Relaxed point defects in KTlBr2 (R-3m)

Each is one defect in a periodic cell, named by the atoms that it adds and removes. Nearby atoms may have rearranged, and its site needn't be the most stable one. Unless it was free, the lattice is the bulk crystal's, which may come from another functional.

One interstitial H atom (Br24HK12Tl12, charge +1), loosely relaxed in r2SCAN+rVV10:
49
Lattice="-9.2561 2.672 -7.669 -2.314 -9.352 -7.669 -11.5701 1.336 7.669" pbc="T T T"
Tl -11.566 -3.97 -11.56
Br -11.886 -7.175 -9.455
Br -6.987 -6.703 -9.52
Br -13.812 -2.681 -9.522
Br -9.289 -2.713 -9.531
K -18.495 -5.29 -7.661
K -11.552 -1.318 -7.674
K -13.943 -5.341 -7.615
K -9.261 -5.348 -7.635
Br -4.616 -7.879 -5.908
Br -13.992 -0.03 -5.913
Br -20.825 -3.961 -5.793
Br -11.591 -4.004 -5.817
Br -6.954 -3.946 -5.785
Br -9.305 0.083 -5.78
Br -9.093 -7.933 -5.7
Br -16.141 -3.95 -5.722
Tl -11.852 1.522 -4.232
Tl -13.903 -2.63 -3.898
Tl -9.207 -2.64 -3.921
Tl -6.923 1.331 -3.89
Tl -16.189 -6.662 -3.795
Tl -11.566 -6.65 -3.823
Tl -6.883 -6.595 -3.789
Tl -18.516 -2.715 -3.768
Tl -4.626 -2.645 -3.788
Tl -16.195 1.35 -3.779
Br -9.294 -5.297 -1.919
Br -13.864 -5.239 -1.906
Br -16.149 -1.261 -1.878
Br -7.007 -1.304 -1.864
Br -2.284 -1.315 -1.866
Br -18.487 2.702 -1.886
Br -13.883 2.685 -1.875
Br -11.305 -0.805 -1.784
H -10.469 0.699 -1.82
K -6.981 -4.051 -0.071
K -16.23 -3.914 -0.058
K -4.629 0.009 -0.052
K -13.848 -7.945 -0.045
K -11.556 -3.961 -0.007
K -18.538 0.046 -0.009
K -13.927 0.065 0.094
K -9.017 -0.126 0.448
Br -13.882 -2.71 1.903
Br -11.553 1.314 1.905
Br -16.238 1.388 1.92
Br -9.251 -2.825 1.963
Tl -11.56 -1.352 3.89

One interstitial H atom (Br24HK12Tl12, atomic moments summing to 0.5 μB), relaxed in r2SCAN+rVV10:
49
Lattice="-9.2561 2.672 -7.669 -2.314 -9.352 -7.669 -11.5701 1.336 7.669" pbc="T T T"
K -11.556 -6.671 -15.307
Tl -11.573 -4.008 -11.509
Br -6.936 -6.705 -9.553
Br -9.274 -2.655 -9.554
Br -11.559 -6.672 -9.543
Br -13.88 -2.635 -9.549
K -18.52 -5.329 -7.704
K -13.877 -5.311 -7.697
K -9.237 -5.336 -7.684
K -16.205 -1.338 -7.661
K -11.579 -1.351 -7.64
Br -9.253 -8.002 -5.805
Br -4.632 -8.014 -5.8
Br -20.811 -4.001 -5.802
Br -16.205 -4.031 -5.803
Br -11.557 -4.012 -5.806
Br -6.912 -3.992 -5.817
Br -13.899 -0.01 -5.777
Br -9.256 -0.004 -5.798
Tl -16.205 -6.721 -3.86
Tl -4.591 -2.652 -3.861
Tl -11.565 -6.677 -3.85
Tl -6.928 -6.66 -3.839
Tl -18.512 -2.672 -3.835
Tl -13.885 -2.692 -3.83
Tl -9.235 -2.673 -3.839
Tl -16.219 1.344 -3.83
Tl -11.569 1.336 -3.828
Tl -6.938 1.334 -3.841
Br -13.897 -5.377 -1.887
Br -9.244 -5.336 -1.878
Br -6.909 -1.351 -1.882
Br -16.194 -1.331 -1.871
Br -11.561 -1.341 -1.874
Br -18.547 2.676 -1.886
Br -13.883 2.681 -1.875
Br -2.312 -1.334 -1.743
K -16.207 -4.028 -0.035
K -11.562 -4.026 -0.036
K -18.536 0.003 -0.032
K -13.876 0.003 -0.003
K -9.227 -0.002 -0.028
K -4.646 -0.004 0.027
Br -13.885 -2.729 1.806
Br -16.246 1.362 1.805
Br -11.52 1.366 1.814
Br -9.28 -2.666 1.863
H -13.892 -0.011 3.198
Tl -11.606 -1.319 3.807
